Relaxed structures: amorphous SiO2/HfO2 with an oxide layer of 75% Al and 25% In

Each slab has the added oxide between SiO2 below and HfO2 above. Learned potentials melted, quenched and relaxed it. DFT then relaxed only its middle, for up to 12 steps.

A slab (Al6Hf24In2O108Si24), relaxed in r2SCAN:
164
Lattice="10.5 0 0 0 10.5 0 0 0 28" pbc="T T F"
O 4.016 4.548 5.013
O 1.372 5.433 5.133
O 9.2 5.596 5.085
O 5.059 8.904 5.094
O 6.581 5.103 5.219
O 3.246 7.139 5.193
O 7.426 7.683 5.258
O 7.062 10.428 5.331
O 5.934 2.507 5.377
O 8.515 2.015 5.48
O 2.529 9.743 5.471
Si 2.9 5.617 5.601
O 0.161 3.307 5.653
Si 5.436 4.038 5.685
Si 7.759 6.128 5.667
O 0.315 0.647 5.783
Si 0.003 4.905 5.806
Si 3.629 8.592 5.765
Si 6.535 8.962 5.76
Si 7.073 1.446 5.911
Si 9.963 1.967 6.183
Si 1.467 10.311 6.556
O 2.956 5.472 7.226
O 5.168 4.098 7.3
O 7.894 6.068 7.279
O 0.84 8.974 7.275
O 10.377 5.223 7.405
O 3.792 8.636 7.4
O 6.391 8.9 7.399
O 7.075 1.338 7.529
O 2.117 0.875 7.63
O 9.82 1.981 7.803
O 5.305 6.587 7.759
Si 4.356 5.309 8.024
O 4.625 1.343 8.109
Si 5.158 8.145 8.142
Si 9.157 5.873 8.258
Si 6.083 1.864 8.665
O 9.641 7.405 8.668
Si 3.203 1.214 8.778
Si 0.092 8.732 8.753
O 6.581 3.398 8.974
O 9.878 10.177 9.101
Si 9.893 1.308 9.272
O 3.034 2.68 9.471
O 8.671 4.92 9.508
O 4.092 5.377 9.616
O 5.042 7.976 9.779
O 0.725 1.915 9.921
O 3.403 0.172 10.01
O 1.075 8.44 10.042
O 6.289 1.127 10.082
Si 7.208 4.402 10.077
O 8.838 1.837 10.395
O 6.501 5.838 10.404
Si 5.016 6.465 10.462
Si 1.895 2.736 10.623
O 1.732 4.245 11.074
O 6.854 3.508 11.409
Si 6.33 1.939 11.498
Si 3.739 0.621 11.557
Si 0.956 8.254 11.66
O 2.288 1.543 11.792
O 4.777 1.849 11.929
O 4.283 6.381 11.911
Al 2.655 5.395 12.034
Si 8.925 1.795 12.058
O 1.918 7.017 12.226
O 9.977 7.922 12.168
O 4.239 9.863 12.375
O 10.056 0.777 12.502
O 7.424 1.266 12.473
O 1.617 9.486 12.515
O 9.218 3.178 12.85
Al 1.146 0.627 13.108
In 3.505 8.21 13.312
O 2.83 4.378 13.413
Hf 9.503 7.657 14.068
O 2.417 1.615 14.2
O 8.993 5.771 14.327
Si 2.371 3.284 14.507
O 8.568 9.278 14.57
Hf 9.241 3.875 14.685
O 0.625 0.105 14.852
O 4.283 6.875 14.924
O 0.813 3.536 14.986
O 3.432 9.359 15.114
O 7.123 3.951 15.23
Al 9.362 0.159 15.312
In 5.307 5.063 15.274
O 0.499 7.694 15.319
Al 2.325 0.228 15.419
O 3.672 3.472 15.521
O 8.682 1.805 15.706
Hf 4.163 8.066 16.651
O 2.639 1.062 16.909
O 9.528 9.894 16.944
O 5.612 1.59 17.026
Hf 7.276 2.825 17.011
O 9.349 4.056 17.041
O 5.976 6.731 16.964
O 5.496 4.086 17.177
Hf 0.233 8.21 17.182
O 5.809 9.17 17.191
O 8.819 7.293 17.334
O 2.208 8.902 17.265
Hf 3.879 2.726 17.493
O 1.99 3.759 17.485
Al 0.316 3.197 17.702
Al 7.179 7.946 17.818
O 3.651 6.51 18.001
O 0.243 1.574 18.332
O 0.546 6.539 18.309
O 7.596 1.39 18.515
Hf 5.734 0.201 18.567
Hf 5.636 5.502 18.613
Hf 9.04 5.588 18.583
Hf 2.351 10.452 18.628
Hf 9.261 0.296 18.695
Hf 2.145 5.354 18.682
O 7.409 4.155 18.843
O 3.959 1.345 18.993
O 7.486 9.346 19.05
O 3.934 4.163 19.138
O 7.271 6.65 19.116
O 4 9.337 19.085
O 0.427 9.436 19.109
O 0.25 4.216 19.181
O 2.169 5.295 20.744
O 5.671 5.296 20.743
O 9.169 5.295 20.742
O 2.168 0.047 20.755
O 5.671 0.046 20.753
O 9.167 0.047 20.758
O 2.169 2.766 20.942
O 5.666 2.767 20.943
O 9.167 2.768 20.944
O 2.169 8.021 20.948
O 5.668 8.02 20.947
O 9.169 8.02 20.948
Hf 0.419 3.881 21.225
Hf 3.918 3.88 21.227
Hf 7.417 3.882 21.225
Hf 0.419 9.135 21.24
Hf 3.919 9.133 21.238
Hf 7.418 9.134 21.238
Hf 2.168 1.298 22.337
Hf 5.668 1.296 22.337
Hf 9.167 1.299 22.339
Hf 2.168 6.543 22.33
Hf 5.668 6.543 22.33
Hf 9.168 6.542 22.33
O 0.419 0.001 22.715
O 7.416 0.001 22.714
O 0.418 5.247 22.7
O 3.919 5.247 22.7
O 7.421 5.248 22.7
O 3.922 10.499 22.712
O 0.418 2.443 22.754
O 3.916 2.441 22.758
O 7.416 2.443 22.755
O 0.418 7.687 22.759
O 3.917 7.687 22.759
O 7.416 7.688 22.758

A slab (Al6Hf24In2O108Si24), relaxed in r2SCAN:
164
Lattice="10.5 0 0 0 10.5 0 0 0 29" pbc="T T F"
O 6.726 3.791 5.339
O 4.233 2.712 5.409
O 1.91 1.123 5.798
O 9.252 4.657 5.835
Si 5.255 3.833 6.024
O 4.84 5.424 6.003
O 0.233 6.815 6.152
O 0.331 9.541 6.174
Si 3.357 1.663 6.325
Si 7.985 3.82 6.367
O 4.16 0.255 6.553
O 8.543 8.26 6.628
O 8.288 2.269 6.685
Si 10.364 5.351 6.79
Si 10.164 8.204 6.787
Si 1.011 0.326 6.9
O 1.026 4.237 6.933
O 6.202 9.382 7.027
O 4.175 7.852 7.159
Si 4.406 6.244 7.368
Si 4.647 9.438 7.406
O 10.489 1.35 7.605
O 2.946 2.609 7.606
O 5.408 3.419 7.621
Si 7.622 9.087 7.68
O 7.623 4.59 7.757
O 3.037 5.492 7.759
Si 8.918 1.454 7.924
Si 2.288 4.052 7.934
O 8.337 10.475 8.017
O 1.908 10.267 8.124
O 9.9 5.67 8.323
O 10.433 8.205 8.401
Si 6.268 4.406 8.61
O 5.475 5.844 8.577
O 4.267 9.809 8.947
O 7.386 8.302 9.066
O 8.599 2.178 9.321
Si 10.288 6.881 9.329
Si 2.848 10.406 9.417
O 2.019 4.038 9.518
O 6.593 3.791 10.044
O 1.177 6.534 10.033
O 3.235 1.27 10.286
O 9.165 6.984 10.442
Si 7.75 2.778 10.592
Si 1.786 5.171 10.643
Si 8.019 8.129 10.578
O 1.996 9.811 10.696
O 8.787 9.443 11.156
O 3.091 5.768 11.426
O 8.845 3.543 11.486
Si 2.444 0.657 11.595
O 6.871 1.902 11.711
O 7.056 7.453 11.72
O 0.94 4.441 11.762
O 1.363 1.63 12.199
Al 9.621 9.309 12.672
O 3.313 10.479 12.821
Al 1.222 3.198 12.879
Si 2.918 6.326 12.929
Si 8.85 4.041 13.028
O 8.611 5.605 13.097
O 3.472 7.87 13.076
O 0.956 9.212 13.12
Si 7.706 6.971 13.178
Si 6.489 2.298 13.258
O 4.99 2.872 13.532
Si 2.59 9.17 13.451
O 8.824 8.061 13.55
O 4.077 5.426 13.709
O 1.499 6.344 13.683
O 7.577 3.363 13.792
O 10.17 3.367 13.754
O 9.603 0.155 13.861
O 6.795 1.008 14.248
O 2.444 3.44 14.198
O 6.524 6.763 14.259
Si 4.003 3.877 14.379
Al 0.548 10.038 14.78
Al 8.394 0.61 15.018
O 2.39 9.347 15.075
O 1.313 1.052 15.357
Hf 4.912 6.534 15.444
Hf 1.051 6.791 15.632
In 5.758 10.267 15.647
In 0.403 2.917 15.723
O 4.61 4.361 15.817
O 10.454 8.657 15.791
O 7.807 9.641 15.78
O 2.948 6.686 15.888
O 0.058 4.998 16.03
O 5.014 8.442 16.046
O 4.141 1.002 16.099
O 9.2 1.581 16.242
Al 2.554 0.151 16.367
Al 8.924 8.619 16.772
O 8.768 6.962 17.29
O 5.189 6.385 17.509
O 0.963 6.698 17.711
O 1.115 10.479 17.658
O 0.475 2.91 17.847
O 3.262 2.921 17.837
O 5.869 2.85 17.834
O 5.997 10.228 17.824
Hf 9.787 5.401 17.899
O 3.458 9.937 17.867
Hf 4.62 4.503 18.072
Hf 9.916 1.075 18.156
Hf 4.519 1.314 18.232
Hf 4.843 8.333 18.168
O 8.871 9.703 18.227
O 8.384 4.184 18.471
O 3.007 4.93 19.242
Hf 1.877 3.047 19.339
O 8.347 1.441 19.359
Hf 7.103 3.111 19.424
O 3.258 8.039 19.358
Hf 2.002 9.937 19.424
Hf 7.238 10.173 19.432
Hf 1.833 6.611 19.48
O 3.075 1.271 19.662
O 0.459 4.935 19.746
O 6.027 8.514 19.749
O 5.69 4.56 19.789
O 0.569 1.256 19.868
O 5.85 1.252 19.884
O 0.73 8.377 19.911
O 1.78 3.079 21.527
O 7.03 3.082 21.526
O 1.777 6.57 21.528
O 7.029 6.572 21.528
O 1.776 10.07 21.524
O 7.026 10.075 21.522
O 4.502 3.072 21.727
O 9.751 3.073 21.72
O 4.5 6.57 21.727
O 9.75 6.572 21.724
O 4.497 10.068 21.72
O 9.749 10.074 21.715
Hf 0.363 1.323 22.006
Hf 5.611 1.32 22.008
Hf 0.366 4.823 22.01
Hf 5.617 4.822 22.014
Hf 0.363 8.322 22.007
Hf 5.612 8.32 22.01
Hf 3.027 3.069 23.114
Hf 8.278 3.071 23.11
Hf 3.026 6.567 23.115
Hf 8.278 6.572 23.113
Hf 3.025 10.066 23.111
Hf 8.277 10.072 23.106
O 1.729 1.324 23.48
O 4.17 1.314 23.533
O 6.981 1.326 23.48
O 9.422 1.32 23.531
O 1.733 4.822 23.488
O 4.176 4.818 23.54
O 6.984 4.825 23.489
O 9.425 4.821 23.534
O 1.729 8.319 23.483
O 4.171 8.319 23.538
O 6.981 8.327 23.481
O 9.422 8.325 23.532

A slab (Al6Hf24In2O108Si24), relaxed in r2SCAN:
164
Lattice="10.5 0 0 0 10.5 0 0 0 29" pbc="T T F"
O 2.177 1.953 5.123
O 4.917 3.121 5.385
O 10.025 1.533 5.541
O 7.594 2.522 5.637
O 1.139 9.95 5.643
O 7.888 10.375 5.77
Si 1.027 1.058 5.901
Si 3.613 2.255 5.896
O 4.228 0.771 6.07
Si 8.544 1.323 6.186
Si 6.32 3.353 6.222
O 6.665 4.953 6.229
O 7.317 7.693 6.167
O 0.892 7.412 6.382
O 9.104 5.886 6.503
O 3.289 8.769 6.521
O 0.946 4.78 6.724
Si 1.653 8.799 6.69
Si 7.544 6.204 6.81
Si 7.343 9.203 6.77
Si 0.102 6.146 7.031
Si 4.272 9.977 7.039
O 3.107 3.1 7.196
O 5.803 9.532 7.162
O 1.308 1.248 7.507
O 6.145 2.661 7.7
Si 2.081 4.221 7.731
O 8.712 1.345 7.83
O 8.376 9.32 8.05
O 3.034 5.487 8.087
O 1.35 9.315 8.232
O 3.615 0.023 8.424
O 7.179 6.339 8.388
Si 2.012 0.276 8.618
O 10.498 6.438 8.611
O 4.872 7.051 8.84
Si 8.544 0.18 8.954
O 1.458 3.589 9.136
Si 5.758 3.048 9.211
O 4.99 4.435 9.311
Si 4.026 5.749 9.292
Si 6.303 7.039 9.546
O 9.855 0.079 9.886
O 7.334 0.412 9.983
O 1.857 1.073 10.012
O 4.907 1.895 9.994
O 6.529 8.547 10.043
O 7.16 3.252 10.053
Si 10.429 6.613 10.239
Si 1.632 2.655 10.461
O 0.193 8.204 10.524
O 3.486 6.115 10.693
O 8.924 6.375 10.84
O 6.404 6.21 10.949
Si 7.052 9.682 11.006
O 0.893 5.698 11.098
Si 10.074 9.535 11.103
O 3.012 3.068 11.27
Si 4.301 2.098 11.497
O 0.404 2.613 11.54
Si 7.236 3.167 11.643
O 8.522 9.159 11.648
Si 7.733 6.035 11.851
Al 2.332 6.324 11.904
O 8.18 2.001 12.292
O 5.775 2.603 12.254
O 6.247 10.2 12.264
O 7.742 4.495 12.358
O 0.174 10.309 12.4
O 3.845 0.951 12.51
O 1.906 7.85 12.549
Hf 10.186 1.622 13.088
Al 6.875 1.035 13.163
O 3.208 5.463 13.193
O 7.671 6.846 13.27
In 8.551 8.671 13.898
O 8.433 0.235 13.978
Al 2.966 0.743 13.976
O 1.548 1.971 14.076
Al 1.536 8.378 14.092
O 2.358 9.798 14.607
Si 3.005 5.659 14.725
O 6.473 1.635 14.766
O 10.333 8.068 14.818
O 6.602 8.67 14.84
O 9.514 2.202 15.045
In 6.385 6.649 15.132
O 1.986 6.884 15.094
O 3.665 1.927 15.274
Si 2.225 2.71 15.428
O 2.342 4.315 15.377
Al 8.093 1.174 15.497
O 4.4 5.953 15.599
O 7.248 5.097 16.071
Al 6.161 9.461 16.36
Hf 5.566 2.259 16.526
O 10.147 4.915 16.539
Hf 0.423 6.828 16.5
O 1.315 2.348 16.713
O 7.662 10.35 16.667
O 5.039 0.306 16.886
O 7.73 2.326 16.911
Hf 9.925 2.993 16.905
O 5.767 7.979 17.207
O 4.378 3.643 17.251
O 9.011 7.037 17.427
O 2.329 6.425 17.633
Hf 4.217 5.539 17.657
O 0.569 8.402 17.733
Hf 8.047 5.322 17.86
O 9.768 1.109 18.148
O 6.061 5.667 18.404
O 2.689 9.765 18.532
Hf 7.802 0.793 18.59
O 5.951 1.896 18.689
O 9.171 3.731 18.687
Hf 4.239 0.563 18.845
Hf 1.013 0.445 18.938
O 2.52 1.819 19.111
O 7.894 9.312 19.139
Hf 6.106 7.822 19.189
Hf 2.159 7.86 19.151
Hf 9.546 8.061 19.236
O 4.095 6.837 19.467
O 5.214 9.553 19.481
O 0.569 6.595 19.595
O 7.908 6.655 19.587
O 0.555 9.321 19.976
O 4.178 4.064 20.34
O 0.745 4.003 20.501
O 7.815 1.497 20.573
O 7.613 4.043 20.552
O 0.542 1.499 20.653
O 4.344 1.506 20.72
Hf 2.443 3.01 20.863
Hf 5.907 3.049 20.89
Hf 9.436 3.147 20.864
O 2.426 7.484 21.294
O 5.928 7.483 21.289
O 9.44 7.48 21.293
Hf 0.697 5.947 21.493
Hf 4.197 5.95 21.491
Hf 7.702 5.947 21.491
O 2.446 4.961 21.99
O 5.947 4.964 21.988
O 9.446 4.957 21.998
O 2.43 10.055 21.971
O 5.936 10.056 21.959
O 9.431 10.05 21.974
Hf 0.676 0.653 22.518
Hf 4.178 0.655 22.508
Hf 7.679 0.655 22.52
O 2.436 1.991 22.673
O 5.935 1.991 22.675
O 9.437 1.987 22.691
Hf 2.433 8.386 23.1
Hf 5.934 8.392 23.095
Hf 9.437 8.383 23.101
O 0.687 7.132 23.238
O 4.187 7.136 23.232
O 7.687 7.138 23.229
O 0.682 9.573 23.82
O 4.189 9.578 23.811
O 7.676 9.576 23.82

A slab (Al6Hf24In2O108Si24), relaxed in r2SCAN:
164
Lattice="10.5 0 0 0 10.5 0 0 0 29" pbc="T T F"
O 7.251 0.693 5.434
O 4.544 0.043 5.518
O 0.292 7.362 5.465
O 1.915 9.595 5.59
O 9.718 9.804 5.55
O 3.735 7.748 5.659
O 5.562 2.706 5.908
O 0.119 4.393 5.883
Si 0.486 8.895 6.035
Si 3.477 9.357 6.04
Si 5.759 1.071 6.071
Si 8.717 0.44 6.166
O 9.642 1.796 6.165
O 4.323 5.068 6.165
Si 0.344 5.976 6.362
Si 3.5 6.407 6.621
Si 5.507 4.121 6.78
O 1.92 6.02 6.839
Si 10.071 3.192 6.877
O 6.832 5.11 6.912
O 9.479 6.137 7.291
O 8.721 3.647 7.642
O 8.28 10.356 7.638
O 5.866 0.78 7.668
O 0.529 8.757 7.669
O 3.595 9.379 7.669
Si 8.234 5.179 7.779
O 4.152 6.838 8.048
O 0.654 3.058 8.093
O 6.113 8.684 8.054
O 5.189 3.599 8.288
Si 6.819 10.139 8.321
Si 4.563 8.34 8.473
O 0.574 0.648 8.665
O 3.109 2.028 8.897
Si 1.436 2.003 9.024
Si 0.458 9.596 9.041
O 7.911 5.532 9.279
Si 4.158 3.238 9.481
O 9.378 9.549 9.658
O 6.654 10.327 9.94
O 4.646 8.602 10.099
O 2.981 4.152 10.185
O 0.907 8.699 10.396
O 1.106 2.33 10.561
O 5.31 3.275 10.665
Si 8.137 5.808 10.838
O 8.912 7.246 10.892
Si 9.781 8.593 10.883
Si 5.675 9.544 10.986
Si 2.156 3.301 11.348
O 6.599 5.661 11.398
O 9.12 4.849 11.63
O 4.745 0.056 11.846
Si 5.729 4.334 11.828
O 3.234 2.291 12.02
O 6.706 8.755 12.032
O 1.342 4.188 12.355
O 9.466 9.149 12.411
O 4.382 4.813 12.611
Si 3.81 1 12.791
O 6.75 3.493 12.765
Al 10.264 4.583 12.875
Si 7.916 9.115 13.077
O 2.581 0.271 13.48
O 7.589 0.047 13.685
O 9.322 3.338 13.824
O 4.86 1.596 13.934
Si 7.72 3.741 14.015
O 0.2 5.911 14.037
Si 3.881 5.155 14.125
O 3.475 6.733 14.052
O 8.268 7.981 14.27
Al 6.419 0.992 14.527
O 7.714 5.198 14.643
In 10.356 7.922 14.606
O 2.552 4.347 14.814
O 1.708 8.758 14.889
Al 1.736 0.162 14.99
O 7.359 2.452 14.991
O 10.499 0.433 15.139
O 5.003 4.544 15.114
Si 3.041 7.769 15.229
In 4.052 2.791 15.616
Al 7.953 6.618 15.568
O 4.219 8.75 15.579
Hf 9.372 1.942 15.7
Hf 0.924 5.079 15.827
O 6.006 0.222 15.993
O 2.63 1.311 16.046
O 0.103 3.355 16.189
O 9.682 6.616 16.321
O 2.373 6.753 16.344
O 6.653 7.322 16.459
Al 5.608 8.97 16.675
O 8.254 1.598 17.315
O 4.688 2.386 17.598
O 6.998 9.528 17.822
O 1.434 10.237 17.803
Hf 6.42 1.051 17.943
O 1.154 5.088 17.878
O 8.111 5.112 17.938
O 4.693 7.752 17.978
O 4.543 10.316 17.971
Hf 2.926 0.998 18.094
O 4.569 5.254 18.097
Al 9.753 6.367 18.321
Hf 2.817 6.528 18.411
Hf 6.433 6.529 18.432
O 0.699 7.451 18.617
O 8.422 7.431 18.758
O 2.677 2.733 19.177
O 6.483 2.701 19.292
O 9.895 2.779 19.411
Hf 4.654 3.783 19.367
Hf 8.187 3.819 19.462
Hf 0.999 3.878 19.545
Hf 1.115 9.21 19.456
Hf 7.95 9.156 19.547
Hf 4.627 9.076 19.584
O 2.885 7.999 19.743
O 9.87 5.321 19.906
O 9.785 10.015 19.898
O 2.861 0.024 19.98
O 6.333 0.075 19.963
O 6.34 5.128 19.977
O 2.791 5.198 19.98
O 6.269 7.889 19.952
O 1.077 4.048 21.627
O 4.576 4.045 21.625
O 8.073 4.048 21.628
O 1.078 9.298 21.624
O 4.575 9.294 21.626
O 8.074 9.297 21.623
O 1.077 1.324 21.82
O 4.575 1.321 21.82
O 8.075 1.324 21.819
O 1.075 6.573 21.818
O 4.575 6.57 21.82
O 8.075 6.572 21.819
Hf 2.825 0.207 22.111
Hf 6.325 0.207 22.11
Hf 9.825 0.21 22.107
Hf 2.824 5.456 22.108
Hf 6.324 5.456 22.111
Hf 9.824 5.458 22.111
Hf 1.077 2.793 23.211
Hf 4.576 2.792 23.209
Hf 8.076 2.792 23.21
Hf 1.076 8.043 23.207
Hf 4.576 8.04 23.209
Hf 8.076 8.043 23.206
O 2.825 1.643 23.637
O 6.326 1.643 23.636
O 9.825 1.645 23.635
O 2.826 4.084 23.581
O 6.323 4.083 23.583
O 9.825 4.086 23.583
O 2.824 6.892 23.633
O 6.325 6.893 23.636
O 9.825 6.896 23.634
O 2.825 9.334 23.583
O 6.326 9.334 23.582
O 9.825 9.336 23.576

A slab (Al6Hf24In2O108Si24), relaxed in r2SCAN:
164
Lattice="10.5 0 0 0 10.5 0 0 0 29" pbc="T T F"
O 6.674 5.241 5.419
O 9.338 4.465 5.559
O 8.583 6.984 5.648
O 5.724 2.921 5.663
O 5.652 0.36 5.792
O 0.932 2.723 5.935
O 3.814 4.537 5.874
O 0.122 8.522 5.89
O 7.84 9.416 5.887
Si 8.158 5.497 6.048
O 5.369 8.294 6.039
O 1.144 0.239 6.133
Si 5.435 4.437 6.117
O 3.397 1.702 6.226
O 3.029 6.829 6.255
Si 9.041 8.372 6.304
Si 5.002 1.686 6.409
Si 0.051 3.935 6.513
Si 6.322 9.556 6.453
Si 1.845 1.586 6.636
O 1.177 5.092 6.735
Si 1.333 9.261 6.737
Si 2.759 5.348 6.836
O 2.973 9.179 6.78
Si 4.019 7.942 6.871
O 5.596 4.886 7.68
O 8.157 5.403 7.676
O 9.838 3.473 7.908
O 8.956 8.503 7.926
O 5.412 1.902 7.954
O 6.14 9.698 8.07
O 1.737 1.59 8.255
O 4.577 7.365 8.307
O 0.969 8.95 8.294
O 3.217 5.222 8.419
Si 8.679 4.283 8.726
Si 4.744 5.787 8.733
Si 9.995 9.21 8.939
O 9.903 0.354 8.988
O 7.448 3.324 9.184
Si 6.181 2.331 9.302
Si 0.803 1.064 9.51
Si 5.902 9.949 9.646
O 4.302 9.844 9.889
O 6.519 0.915 10.026
O 9.223 5.003 10.09
O 5.17 3.178 10.181
O 1.674 10.398 10.24
O 5.047 5.727 10.295
O 9.873 8.519 10.34
O 0.393 2.083 10.705
O 6.609 8.922 10.685
Si 3.156 10.417 10.858
O 3.483 1.467 11.086
Si 4.92 4.381 11.21
Si 9.666 5.183 11.651
O 3.486 3.987 11.858
Si 9.887 8.298 11.915
O 0.414 4.249 12.018
O 10.011 6.7 12.067
Si 0.504 2.647 12.239
Si 6.986 8.665 12.243
O 3.119 9.597 12.259
Si 3.388 2.445 12.368
O 5.923 4.454 12.41
O 8.552 8.961 12.498
O 8.51 4.734 12.713
O 6.725 7.167 12.716
O 0.56 9.076 12.661
O 1.9 2.308 12.969
Al 6.979 5.544 13.154
O 6.193 9.647 13.296
O 4.431 1.917 13.441
O 9.998 2.109 13.398
Si 1.986 9.229 13.363
Al 5.722 0.876 13.887
O 2.397 7.891 14.132
O 7.126 1.662 14.305
In 8.355 3.175 14.286
O 1.892 10.46 14.463
O 7.015 4.98 14.824
Al 6.047 8.995 15.066
O 4.925 10.437 15.195
O 5.194 7.505 15.362
In 0.464 1.326 15.455
Al 3.264 0.25 15.668
Hf 3.181 7.504 15.886
O 7.549 9.101 15.909
O 9.421 2.57 16.028
O 3.729 5.608 16.185
O 2.462 1.689 16.291
Hf 5.81 5.421 16.327
O 2.951 9.365 16.659
O 10.225 0.189 17.311
O 6.945 3.9 17.391
O 1.739 7.026 17.399
O 6.817 6.622 17.51
Hf 8.477 9.417 17.561
O 7.505 0.754 17.791
O 4.566 4.108 17.831
O 4.412 0.53 17.947
Hf 8.42 2.604 17.859
O 9.369 7.529 17.898
O 1.938 3.967 18.04
O 9.37 4.503 18.004
O 4.21 7.628 18.025
Hf 3.322 2.375 18.071
Hf 3.093 5.673 18.256
Al 3.512 9.359 18.376
Al 8.462 6.034 18.456
O 7.008 9.128 18.992
Hf 0.571 7.596 19.141
O 1.855 9.306 19.113
Hf 0.53 0.416 19.247
Hf 6.01 0.586 19.258
O 2.014 1.684 19.282
Hf 0.402 4.252 19.308
Hf 5.846 7.471 19.286
Hf 5.983 4.053 19.354
O 9.889 2.323 19.459
O 7.141 2.419 19.563
O 4.62 2.364 19.743
O 7.144 5.771 19.691
O 1.699 5.912 19.682
O 9.796 9.34 19.724
O 4.537 5.767 19.77
O 9.759 5.979 19.823
O 4.627 9.345 19.806
O 0.462 0.581 21.414
O 5.71 0.573 21.41
O 0.456 4.09 21.411
O 5.704 4.076 21.405
O 0.464 7.595 21.421
O 5.712 7.571 21.413
O 3.181 0.579 21.606
O 8.431 0.58 21.61
O 3.175 4.079 21.598
O 8.428 4.085 21.604
O 3.182 7.582 21.609
O 8.434 7.584 21.616
Hf 4.292 2.33 21.887
Hf 9.541 2.335 21.891
Hf 4.295 5.829 21.888
Hf 9.546 5.834 21.901
Hf 4.297 9.33 21.893
Hf 9.55 9.335 21.905
Hf 1.708 0.583 22.999
Hf 6.957 0.578 22.997
Hf 1.707 4.083 22.994
Hf 6.953 4.079 22.993
Hf 1.713 7.584 23.004
Hf 6.958 7.577 23.001
O 0.407 2.342 23.365
O 2.851 2.334 23.416
O 5.656 2.329 23.363
O 8.098 2.331 23.416
O 0.415 5.838 23.374
O 2.857 5.829 23.415
O 5.66 5.822 23.366
O 8.103 5.827 23.425
O 0.413 9.342 23.385
O 2.857 9.335 23.422
O 5.661 9.326 23.371
O 8.103 9.331 23.427

A slab (Al6Hf24In2O108Si24), relaxed in r2SCAN:
164
Lattice="10.5 0 0 0 10.5 0 0 0 29" pbc="T T F"
O 9.456 5.36 5.473
O 6.75 5.894 5.494
O 4.896 7.964 5.469
O 4.37 0.25 5.769
O 0.571 7.324 5.769
O 1.628 4.806 5.855
O 4.18 5.397 5.927
O 2.514 9.02 5.87
Si 5.356 6.507 6.088
O 6.089 2.103 6.236
O 3.513 2.834 6.214
Si 0.357 5.767 6.208
Si 4.083 9.208 6.193
O 0.042 10.028 6.223
Si 8.049 5.33 6.3
Si 1.043 8.726 6.43
Si 3.06 4.377 6.528
Si 4.574 1.642 6.587
O 7.927 3.803 6.808
O 8.487 1.21 7.005
Si 7.349 2.369 7.216
Si 9.803 0.37 7.427
O 8.207 6.273 7.62
O 5.62 6.753 7.67
O 0.142 5.611 7.829
O 4.476 9.098 7.774
O 1.114 8.47 8.022
O 0.369 1.413 8.132
O 4.504 1.344 8.192
O 2.906 4.525 8.151
Si 4.758 7.742 8.608
O 9.441 9.755 8.556
Si 9.351 6.058 8.734
O 6.78 2.412 8.752
O 3.315 7.041 8.774
Si 0.017 8.71 9.18
Si 2.916 5.596 9.361
Si 5.462 1.802 9.475
O 9.647 7.397 9.553
O 8.859 4.873 9.652
Si 0.375 1.439 9.833
O 5.55 7.731 10.005
O 10.476 2.957 10.158
O 1.561 5.599 10.232
O 1.84 0.857 10.255
O 4.164 5.373 10.389
O 5.556 0.534 10.466
O 0.828 9.033 10.537
O 5.347 3.032 10.607
O 9.771 0.655 10.816
Si 9.365 3.916 10.816
Si 5.297 6.406 10.91
O 6.618 5.492 10.989
O 3.367 9.128 11.171
Si 1.968 9.999 11.2
O 7.961 3.345 11.433
Si 6.446 3.921 11.418
Si 1.309 5.079 11.766
O 10.195 4.738 11.929
O 2.252 3.792 12
Si 5.936 0.403 12.061
O 7.496 0.764 12.2
Si 9.107 0.573 12.318
O 4.797 6.973 12.33
Si 4.218 8.514 12.452
O 5.597 9.391 12.546
O 1.776 10.486 12.714
O 1.554 6.25 12.838
O 5.814 4.153 12.947
O 5.076 1.359 13.054
O 9.751 1.925 13.056
O 9.231 9.665 13.122
In 3.742 3.796 13.309
O 3.281 8.462 13.727
Si 9.785 3.032 14.248
Al 2.357 9.842 14.228
In 6.836 5.395 14.344
Al 8.855 8.414 14.272
O 8.365 3.86 14.437
O 0.519 4.014 14.539
O 7.327 7.369 14.564
Al 4.849 1.26 14.803
Hf 1.256 6.004 14.756
O 10.151 7.356 14.816
O 3.053 5.04 14.89
O 3.72 2.582 14.984
O 0.96 10.12 15.264
O 3.698 10.478 15.271
O 9.596 2.042 15.589
O 6.34 1.38 15.748
O 6.148 4.309 15.94
O 1.883 7.55 15.938
O 8.636 9.009 15.978
Al 0.419 1.001 16.194
Hf 7.628 2.863 16.189
Al 7.136 8.043 16.315
Hf 2.754 3.65 16.44
Hf 0.171 8.59 16.593
O 5.781 9.134 16.592
Al 4.121 9.77 16.835
O 1.496 2.145 16.993
O 1.467 5.114 17.088
O 4.356 6.12 17.311
O 7.242 6.642 17.364
O 0.145 0.007 17.634
O 4.639 0.699 17.748
O 7.983 1.597 17.75
O 7.87 4.076 17.82
Hf 2.706 6.994 17.782
Hf 6.673 0.122 17.875
O 4.047 3.515 17.909
O 3.074 8.893 17.855
Hf 5.837 4.956 17.981
O 0.357 7.278 18.027
O 7.635 9.036 18.511
O 10.281 3.367 18.939
Hf 0.643 1.518 19.001
Hf 0.511 5.301 18.97
Hf 4.443 2.024 19.262
Hf 7.742 7.239 19.265
Hf 8.072 2.791 19.439
O 6.06 3.353 19.361
O 2.284 5.98 19.548
O 6.141 6.167 19.64
O 6.17 0.882 19.677
O 2.532 1.377 19.655
O 9.305 6.056 19.686
O 9.365 1.156 19.79
O 0.753 4.561 21.317
O 4.26 4.561 21.319
O 7.753 4.558 21.32
O 0.753 9.81 21.316
O 4.263 9.81 21.318
O 7.753 9.809 21.321
O 0.752 1.834 21.509
O 4.255 1.836 21.511
O 7.752 1.834 21.517
O 0.754 7.085 21.509
O 4.257 7.085 21.512
O 7.755 7.084 21.514
Hf 2.505 0.722 21.8
Hf 6.003 0.718 21.805
Hf 9.502 0.719 21.803
Hf 2.505 5.971 21.8
Hf 6.006 5.969 21.804
Hf 9.503 5.97 21.802
Hf 0.754 3.305 22.898
Hf 4.255 3.305 22.901
Hf 7.753 3.304 22.904
Hf 0.756 8.555 22.899
Hf 4.258 8.555 22.901
Hf 7.756 8.554 22.903
O 2.502 2.157 23.324
O 6.001 2.154 23.331
O 9.505 2.157 23.328
O 2.503 4.597 23.27
O 6.004 4.595 23.277
O 9.502 4.597 23.275
O 2.505 7.407 23.326
O 6.006 7.404 23.33
O 9.507 7.407 23.326
O 2.506 9.848 23.269
O 6.005 9.845 23.279
O 9.504 9.847 23.276
